Relaxed structures: Mn6FeGaN2

In Mn6FeGaN2, every N atom was replaced by C or O. Each began in the structure of Mn6FeGaN2, and the atoms and the lattice relaxed within its symmetry.

Mn6FeGaC2 (Fm-3m), spin-polarized, relaxed in r2SCAN (VASP) (doubtful):
{"group": "Fm-3m", "cell": {"a": 7.891}, "sites": [["C", "8c", 0.25, 0.25, 0.25], ["Fe", "4a", 0, 0, 0], ["Ga", "4b", 0, 0, 0.5], ["Mn", "24d", 0, 0.25, 0.25]]}

Mn6FeGaO2 (Fm-3m), held on the lattice of Mn6FeGaN2, spin-polarized, relaxed in PBEsol (Quantum ESPRESSO):
{"group": "Fm-3m", "cell": {"a": 7.346}, "sites": [["Fe", "4a", 0, 0, 0], ["Ga", "4b", 0, 0, 0.5], ["Mn", "24d", 0, 0.25, 0.25], ["O", "8c", 0.25, 0.25, 0.25]]}

Mn6FeGaO2 (Fm-3m), held on the lattice of Mn6FeGaN2, spin-polarized, relaxed in r2SCAN (VASP) (doubtful):
{"group": "Fm-3m", "cell": {"a": 7.872}, "sites": [["Fe", "4a", 0, 0, 0], ["Ga", "4b", 0, 0, 0.5], ["Mn", "24d", 0, 0.25, 0.25], ["O", "8c", 0.25, 0.25, 0.25]]}
